Relaxed point defects in GePSe3 (Pc)

Each is one defect in a periodic cell, named by the atoms that it adds and removes. Nearby atoms may have rearranged, and its site needn't be the most stable one. Unless it was free, the lattice is the bulk crystal's, which may come from another functional.

One interstitial H atom (Ge12HP12Se36, charge +1), loosely relaxed in r2SCAN+rVV10:
61
Lattice="6.7241 7.6948 -0.0649 6.7901 0 9.7827 6.658 -7.6948 -9.9125" pbc="T T T"
H 8.517 -4.583 -8.74
Se 10.849 -0.579 -7.503
Se 14.337 0.392 -6.533
Se 8.693 -3.526 -6.421
P 10.3 -5.016 -6.314
Ge 6.828 -4.988 -5.284
Ge 10.049 -0.786 -5.052
Se 5.78 -1.922 -4.679
Se 12.496 -1.925 -4.72
Se 10.687 -6.023 -4.405
Se 10.69 1.704 -4.444
P 6.082 -1.083 -2.7
P 12.826 -1.088 -2.745
Se 14.295 0.524 -2.609
Se 7.52 0.551 -2.562
Se 8.8 -3.46 -2.418
Se 15.534 -3.515 -2.393
Se 8.787 4.163 -2.423
Se 17.792 -0.434 -1.749
Se 4.245 -0.504 -1.628
Se 11.037 -0.431 -1.638
Se 12.141 3.443 -1.556
Se 12.113 -4.224 -1.528
P 13.687 -2.712 -1.463
Se 5.381 3.467 -1.511
P 6.978 4.951 -1.454
P 6.97 -2.71 -1.444
Ge 17.084 -2.685 -0.508
Ge 10.311 4.909 -0.476
Ge 10.278 -2.712 -0.442
Ge 13.162 -7.04 -0.245
Ge 13.495 0.79 -0.17
Ge 6.775 0.769 -0.11
Se 15.941 1.919 0.13
Se 9.18 1.914 0.195
Se 2.429 1.978 0.335
Se 7.368 -1.745 0.49
Se 14.093 -1.73 0.456
Se 7.321 5.956 0.476
P 16.222 1.073 2.118
P 9.498 1.074 2.182
Se 10.93 -0.564 2.325
Se 4.182 -0.596 2.373
P 2.759 1.023 2.385
Se 12.182 -4.234 2.515
Se 12.155 3.491 2.475
Se 5.426 3.456 2.589
Se 14.419 0.449 3.221
Se 7.701 0.446 3.297
Se 8.792 -3.49 3.391
P 17.076 2.684 3.401
Se 8.772 4.199 3.41
P 10.357 2.69 3.462
Ge 13.67 2.718 4.411
Ge 6.971 2.697 4.514
Ge 10.121 -0.808 4.762
Ge 10.118 6.844 4.792
Se 12.592 5.764 5.067
Se 10.753 1.703 5.388
P 12.944 6.582 7.035
Se 7.604 0.554 7.324

One interstitial H atom (Ge12HP12Se36, charge -1), loosely relaxed in r2SCAN+rVV10:
61
Lattice="6.7241 7.6948 -0.0649 6.7901 0 9.7827 6.658 -7.6948 -9.9125" pbc="T T T"
Se 10.839 -0.53 -7.528
Se 14.497 0.556 -6.839
Se 8.698 -3.534 -6.607
P 10.378 -4.912 -6.505
Ge 6.976 -5.153 -5.456
Ge 9.913 -0.782 -5.146
Se 5.738 -1.932 -4.674
Se 12.44 -1.918 -4.712
Se 10.681 -5.983 -4.611
Se 10.661 1.668 -4.453
P 12.765 -1.075 -2.753
P 6.085 -1.113 -2.698
Se 15.473 -3.417 -2.553
Se 7.541 0.517 -2.584
Se 14.222 0.55 -2.594
Se 8.817 -3.486 -2.441
Se 8.803 4.171 -2.4
Se 17.745 -0.525 -1.733
Se 4.306 -0.469 -1.565
Se 11 -0.448 -1.588
Se 12.131 -4.259 -1.538
P 6.985 -2.747 -1.457
P 13.667 -2.702 -1.522
Se 12.141 3.434 -1.535
Se 5.413 3.427 -1.36
P 6.983 4.955 -1.414
Ge 16.956 -2.746 -0.536
Ge 10.283 -2.777 -0.442
Ge 10.29 4.943 -0.429
Ge 13.518 -6.925 -0.185
Ge 13.438 0.756 -0.16
Ge 6.817 0.733 -0.134
Se 2.404 1.98 0.002
Se 15.867 1.959 0.146
Se 9.194 1.956 0.232
Se 14.077 -1.748 0.422
Se 7.41 -1.78 0.471
Se 7.476 5.97 0.478
H 4.723 1.59 1.207
P 3.471 1.228 1.789
P 16.178 1.098 2.125
P 9.461 1.115 2.229
Se 4.147 -0.771 2.446
Se 10.881 -0.539 2.367
Se 12.16 -4.251 2.488
Se 12.178 3.476 2.519
Se 5.545 3.804 2.658
Se 7.629 0.534 3.295
Se 14.414 0.476 3.263
P 17.075 2.685 3.416
Se 8.799 4.244 3.417
Se 8.825 -3.428 3.467
P 10.361 2.716 3.506
Ge 6.961 2.847 4.551
Ge 13.644 2.976 4.585
Ge 9.536 7.133 4.562
Ge 10.104 -0.788 4.81
Se 12.525 5.588 5.12
Se 10.734 1.743 5.438
P 12.861 6.505 7.046
Se 7.555 0.475 7.232

One interstitial H atom (Ge12HP12Se36, charge -3), loosely relaxed in r2SCAN+rVV10:
61
Lattice="6.7241 7.6948 -0.0649 6.7901 0 9.7827 6.658 -7.6948 -9.9125" pbc="T T T"
Se 10.792 -0.569 -7.731
Se 14.211 0.481 -6.612
Se 8.744 -3.558 -6.532
P 10.27 -5.094 -6.356
Ge 9.908 -0.912 -5.373
Ge 6.837 -4.916 -5.347
H 3.819 -3.302 -4.841
Se 6.039 -1.653 -4.85
Se 12.177 -2.081 -4.582
Se 10.637 -6.043 -4.399
Se 11.046 1.209 -4.326
P 12.181 -0.364 -3.15
P 6.243 -0.958 -2.819
Se 14.197 0.437 -2.67
Se 8.856 -3.368 -2.561
Se 7.69 0.643 -2.535
Se 8.837 4.214 -2.455
Se 4.358 -0.394 -1.799
Se 12.154 3.54 -1.829
P 13.675 -2.684 -1.698
Se 17.741 -0.476 -1.663
P 7.031 -2.654 -1.588
Se 5.466 3.332 -1.391
P 6.988 4.862 -1.393
Se 12.279 -4.458 -1.339
Se 11.153 -0.692 -1.221
Ge 10.427 5.018 -0.628
Ge 16.841 -2.726 -0.359
Ge 10.251 -3.339 -0.334
Ge 13.452 -6.916 -0.16
Ge 13.51 0.558 -0.204
Ge 6.723 0.886 -0.193
Se 15.99 1.784 -0.198
Se 2.474 1.871 0.311
Se 9.063 2.084 0.285
Se 7.269 -1.757 0.383
Se 14.324 -1.845 0.351
Se 7.44 5.856 0.491
P 16.43 1.379 1.991
Se 10.909 -0.477 2.233
P 9.419 1.127 2.206
P 2.697 0.994 2.31
Se 12.006 3.563 2.378
Se 4.078 -0.687 2.477
Se 12.114 -3.959 2.64
Se 5.458 3.363 2.624
Se 14.485 0.644 2.901
Se 8.587 -3.302 2.952
Se 7.698 0.407 3.384
P 10.309 2.72 3.486
Se 8.691 4.188 3.587
P 17.036 3.369 3.911
Ge 13.783 2.799 4.107
Ge 6.888 2.634 4.629
Ge 10.274 -0.784 4.705
Ge 10.106 6.819 4.908
Se 12.529 5.752 5.139
Se 10.819 1.692 5.364
P 12.869 6.491 7.159
Se 7.613 0.423 7.326
Se 8.945 3.976 7.565

One interstitial H atom (Ge12HP12Se36, charge -2, atomic moments summing to 0.6 μB), loosely relaxed in r2SCAN+rVV10:
61
Lattice="6.7241 7.6948 -0.0649 6.7901 0 9.7827 6.658 -7.6948 -9.9125" pbc="T T T"
Se 10.81 -0.577 -7.53
Se 14.45 0.478 -6.924
Se 8.635 -3.603 -6.628
P 10.332 -4.968 -6.512
Ge 6.985 -5.252 -5.471
Ge 9.885 -0.809 -5.143
Se 10.61 -6.061 -4.656
Se 12.41 -1.863 -4.703
Se 5.825 -1.949 -4.599
Se 10.635 1.629 -4.448
P 12.751 -1.052 -2.738
Se 15.456 -3.419 -2.585
P 6.122 -1.094 -2.623
Se 14.226 0.554 -2.577
Se 7.564 0.549 -2.515
Se 8.847 -3.46 -2.385
Se 8.808 4.164 -2.419
Se 17.735 -0.543 -1.779
Se 12.113 -4.246 -1.561
P 13.657 -2.702 -1.537
Se 4.31 -0.499 -1.521
Se 11.006 -0.42 -1.544
Se 12.181 3.459 -1.46
P 6.982 4.966 -1.476
P 7.021 -2.718 -1.384
Se 5.418 3.431 -1.392
Ge 16.97 -2.76 -0.578
Ge 10.304 -2.753 -0.387
Ge 10.261 4.944 -0.395
Ge 13.504 -6.914 -0.251
Ge 13.439 0.755 -0.138
Ge 6.944 0.787 -0.021
Se 2.394 1.979 -0.044
Se 15.886 1.951 0.148
Se 9.277 1.954 0.298
Se 14.067 -1.762 0.414
Se 7.453 5.999 0.417
Se 7.495 -1.75 0.536
H 4.712 1.582 1.17
P 3.458 1.208 1.742
P 16.176 1.075 2.123
Se 4.152 -0.801 2.375
Se 10.888 -0.458 2.441
P 9.531 1.257 2.383
Se 12.168 -4.294 2.519
Se 12.212 3.472 2.462
Se 5.47 3.816 2.657
Se 14.392 0.452 3.23
Se 8.585 4.374 3.171
Se 7.636 0.647 3.317
P 17.061 2.66 3.421
Se 8.838 -3.455 3.452
P 10.39 2.912 3.675
Ge 9.435 6.927 4.424
Ge 13.617 2.928 4.518
Ge 6.96 2.97 4.513
Ge 10.207 -0.783 4.916
Se 12.505 5.569 5.061
Se 10.856 1.598 5.534
P 12.846 6.502 6.977
Se 7.532 0.48 7.167

One interstitial H atom (Ge12HP12Se36, atomic moments summing to 0.7 μB), loosely relaxed in r2SCAN+rVV10:
61
Lattice="6.7241 7.6948 -0.0649 6.7901 0 9.7827 6.658 -7.6948 -9.9125" pbc="T T T"
H 8.355 -4.564 -8.87
Se 10.814 -0.63 -7.499
P 10.233 -5.128 -6.358
Se 8.675 -3.58 -6.331
Se 14.348 0.326 -6.262
Ge 6.829 -5.038 -5.189
Ge 9.971 -0.835 -5.068
Se 12.393 -1.964 -4.688
Se 5.768 -1.91 -4.649
Se 10.724 -6.044 -4.403
Se 10.633 1.661 -4.429
P 6.092 -1.081 -2.671
P 12.763 -1.064 -2.745
Se 15.549 -3.243 -2.634
Se 14.244 0.546 -2.612
Se 7.523 0.557 -2.545
Se 8.817 -3.483 -2.408
Se 8.832 4.185 -2.396
Se 17.901 -0.347 -1.72
Se 12.188 -4.238 -1.59
Se 4.28 -0.484 -1.563
Se 10.999 -0.441 -1.592
P 13.716 -2.669 -1.541
Se 5.454 3.48 -1.506
Se 12.157 3.453 -1.511
P 6.995 -2.715 -1.425
P 7.021 5.008 -1.446
Ge 17.046 -2.799 -0.569
Ge 10.329 -2.771 -0.441
Ge 10.309 4.937 -0.422
Ge 13.372 -6.925 -0.339
Ge 13.505 0.763 -0.154
Ge 6.775 0.77 -0.086
Se 15.955 1.884 0.124
Se 2.501 2.322 0.08
Se 9.183 1.921 0.213
Se 14.095 -1.759 0.419
Se 7.424 -1.741 0.498
Se 7.397 6.007 0.473
P 16.212 1.038 2.119
P 9.491 1.068 2.197
Se 10.926 -0.57 2.344
P 2.638 0.936 2.32
Se 4.171 -0.629 2.465
Se 12.137 3.49 2.493
Se 12.202 -4.311 2.556
Se 5.37 3.398 2.567
Se 14.386 0.452 3.201
Se 7.689 0.416 3.291
Se 8.802 -3.512 3.393
P 17.073 2.641 3.411
Se 8.727 4.176 3.381
P 10.331 2.696 3.473
Ge 13.661 2.733 4.423
Ge 6.909 2.669 4.489
Ge 10.114 -0.801 4.783
Ge 10.054 6.898 4.832
Se 12.596 5.739 5.095
Se 10.747 1.714 5.4
P 12.974 6.614 7.025
Se 7.714 0.543 7.25
